Relaxed structures from a DFT study of Ni at the (10-12)[1-210] symmetric tilt grain boundary in hcp Ru

They can include metastable forms and reference structures, such as a clean host or a free molecule. Learned potentials proposed many of the starting structures, and made any amorphous part.

A bicrystal and its third vector (NiRu127), relaxed in r2SCAN:
128
Lattice="5.4082 6.3328 0 -5.4082 6.3328 0 0 0 25.3369" pbc="T T T"
Ru 0.001 1.255 0
Ru -2.703 3.848 0
Ru 0.002 3.847 0
Ru 2.705 3.846 0
Ru -2.703 7.587 0
Ru 0.001 7.588 0
Ru 2.705 7.588 0
Ru 0.001 10.18 0
Ru -4.055 5.698 1.309
Ru -1.351 5.698 1.309
Ru 1.353 5.697 1.309
Ru 4.058 5.697 1.309
Ru -1.351 2.964 1.951
Ru 1.353 2.965 1.953
Ru -1.35 9.298 1.953
Ru 1.353 9.297 1.951
Ru 0.001 0.967 2.922
Ru -2.703 7.301 2.923
Ru 0.001 7.3 2.921
Ru 2.705 7.301 2.92
Ru -2.703 4.72 3.444
Ru 0.001 4.721 3.443
Ru 2.705 4.722 3.444
Ru 0.001 11.053 3.443
Ru -1.351 2.734 4.529
Ru 1.353 2.732 4.532
Ru -1.352 9.065 4.532
Ru 1.352 9.067 4.529
Ru -4.056 6.474 5.024
Ru -1.35 6.474 5.024
Ru 1.353 6.477 5.023
Ru 4.057 6.477 5.023
Ru -2.703 4.464 6.072
Ru 0.003 4.461 6.076
Ru 2.705 4.459 6.081
Ru 0 10.794 6.076
Ru 0.001 1.864 6.619
Ru -2.703 8.195 6.624
Ru 0.001 8.197 6.619
Ru 2.705 8.19 6.618
Ru -4.06 6.184 7.663
Ru -1.346 6.184 7.663
Ru 1.35 6.182 7.669
Ru 4.06 6.182 7.669
Ru -1.35 3.592 8.158
Ru 1.352 3.593 8.169
Ru -1.349 9.926 8.169
Ru 1.353 9.924 8.158
Ru 2.705 7.931 9.239
Ru 0.003 1.598 9.254
Ru -2.703 7.935 9.258
Ru -0.001 7.932 9.254
Ru -2.703 5.362 9.764
Ru -0.001 5.354 9.781
Ru 2.705 5.352 9.772
Ru 0.003 11.687 9.781
Ru -1.362 3.366 10.726
Ru 1.363 9.699 10.726
Ru 1.38 3.359 10.757
Ru -1.379 9.691 10.756
Ru -4.047 6.979 11.363
Ru -1.358 6.979 11.363
Ru 1.362 6.964 11.366
Ru 4.049 6.964 11.366
Ru -0.005 2.48 12.669
Ru 2.705 5.012 12.665
Ru -2.703 5.07 12.666
Ru 0.006 5.075 12.667
Ni -2.703 8.764 12.669
Ru 0.008 8.813 12.669
Ru 2.705 8.809 12.669
Ru -0.004 11.407 12.668
Ru -4.047 6.977 13.974
Ru -1.359 6.978 13.974
Ru 1.362 6.963 13.971
Ru 4.049 6.963 13.971
Ru -1.361 3.367 14.611
Ru 1.381 3.36 14.581
Ru -1.378 9.693 14.58
Ru 1.365 9.7 14.611
Ru -2.703 5.363 15.575
Ru 0 5.354 15.557
Ru 2.706 5.353 15.567
Ru 0.003 11.687 15.557
Ru 0.003 1.6 16.081
Ru -2.703 7.936 16.077
Ru -0.001 7.932 16.081
Ru 2.705 7.932 16.096
Ru -1.351 3.591 17.18
Ru 1.351 3.593 17.168
Ru -1.35 9.926 17.168
Ru 1.352 9.924 17.179
Ru -4.059 6.186 17.674
Ru -1.346 6.186 17.674
Ru 1.351 6.184 17.668
Ru 4.06 6.184 17.668
Ru 0.001 1.864 18.719
Ru -2.703 8.195 18.714
Ru 0.002 8.197 18.719
Ru 2.706 8.189 18.72
Ru -2.703 4.465 19.264
Ru 0.003 4.461 19.259
Ru 2.705 4.46 19.255
Ru 0 10.794 19.259
Ru -4.056 6.473 20.312
Ru -1.35 6.473 20.312
Ru 1.353 6.476 20.314
Ru 4.058 6.476 20.314
Ru -1.35 2.735 20.808
Ru 1.354 2.733 20.805
Ru -1.351 9.066 20.805
Ru 1.354 9.067 20.808
Ru -2.703 4.72 21.894
Ru 0.002 4.721 21.895
Ru 2.705 4.721 21.894
Ru 0.001 11.054 21.895
Ru 0.001 0.967 22.414
Ru -2.703 7.301 22.413
Ru 0.001 7.3 22.413
Ru 2.705 7.301 22.415
Ru -1.351 2.964 23.386
Ru 1.353 2.965 23.384
Ru -1.35 9.298 23.384
Ru 1.353 9.297 23.386
Ru -4.055 5.698 24.028
Ru -1.351 5.698 24.028
Ru 1.353 5.697 24.028
Ru 4.058 5.697 24.028

A bicrystal and its third vector (NiRu63), relaxed in r2SCAN:
64
Lattice="5.4082 0 0 2.7041 6.3328 0 0 0.0002 25.2878" pbc="T T T"
Ru 2.705 1.263 0
Ru 5.41 1.26 0.001
Ru 2.705 3.851 0
Ru 5.41 3.851 0
Ru 4.056 5.703 1.309
Ru 6.763 5.704 1.309
Ru 1.353 2.971 1.953
Ru 4.058 2.971 1.952
Ru 2.705 0.971 2.924
Ru 5.41 0.97 2.921
Ru 2.705 4.722 3.449
Ru 5.41 4.727 3.447
Ru 1.353 2.737 4.53
Ru 4.058 2.737 4.53
Ru 1.355 0.149 5.024
Ru 4.056 0.149 5.024
Ru 2.705 4.469 6.077
Ru 5.41 4.461 6.081
Ru 2.705 1.866 6.629
Ru 5.41 1.868 6.617
Ru 4.063 6.188 7.665
Ru 6.756 6.188 7.665
Ru 4.056 3.598 8.166
Ru 6.763 3.598 8.165
Ru 2.705 1.607 9.252
Ru 5.41 1.592 9.253
Ru 2.705 5.347 9.762
Ru 5.41 5.371 9.798
Ru 4.093 3.369 10.744
Ru 6.726 3.369 10.743
Ru 1.335 0.651 11.345
Ru 4.076 0.651 11.345
Ni 5.411 2.441 12.644
Ru 2.705 2.471 12.644
Ru 5.41 5.04 12.643
Ru 2.705 5.054 12.645
Ru 1.334 0.651 13.944
Ru 4.077 0.651 13.944
Ru 4.093 3.369 14.545
Ru 6.726 3.369 14.545
Ru 2.705 5.346 15.526
Ru 5.41 5.371 15.491
Ru 2.705 1.607 16.037
Ru 5.41 1.592 16.036
Ru 4.056 3.598 17.123
Ru 6.763 3.598 17.123
Ru 4.063 6.187 17.623
Ru 6.756 6.187 17.623
Ru 2.705 1.865 18.659
Ru 5.41 1.868 18.671
Ru 2.705 4.468 19.211
Ru 5.41 4.461 19.207
Ru 1.355 0.148 20.265
Ru 4.056 0.148 20.265
Ru 1.353 2.737 20.759
Ru 4.058 2.737 20.759
Ru 2.705 4.722 21.84
Ru 5.41 4.727 21.842
Ru 2.705 0.971 22.365
Ru 5.41 0.97 22.367
Ru 1.353 2.971 23.336
Ru 4.058 2.971 23.336
Ru 4.056 5.704 23.98
Ru 6.763 5.704 23.98

A bicrystal and its third vector (NiRu31), relaxed in r2SCAN:
32
Lattice="2.7041 0 0 0 6.3328 -0.0001 0 -0.0002 25.1711" pbc="T T T"
Ru 0 1.26 0
Ru 0 3.85 0.001
Ru 1.352 5.704 1.309
Ru 1.352 2.97 1.952
Ru 0 0.968 2.925
Ru 0 4.721 3.451
Ru 1.352 2.737 4.528
Ru 1.352 0.149 5.023
Ru 0 4.462 6.084
Ru 0 1.865 6.626
Ru 1.352 6.185 7.664
Ru 1.352 3.597 8.172
Ru 0 1.596 9.249
Ru 0 5.358 9.785
Ru 1.352 3.371 10.756
Ru 1.352 0.677 11.307
Ni 0 2.427 12.587
Ru 0 5.002 12.586
Ru 1.352 0.677 13.866
Ru 1.352 3.371 14.417
Ru 0 5.359 15.388
Ru 0 1.597 15.924
Ru 1.352 3.598 17.001
Ru 1.352 6.186 17.509
Ru 0 1.866 18.547
Ru 0 4.463 19.089
Ru 1.352 0.151 20.15
Ru 1.352 2.738 20.644
Ru 0 4.723 21.722
Ru 0 0.97 22.249
Ru 1.352 2.972 23.22
Ru 1.352 5.703 23.864
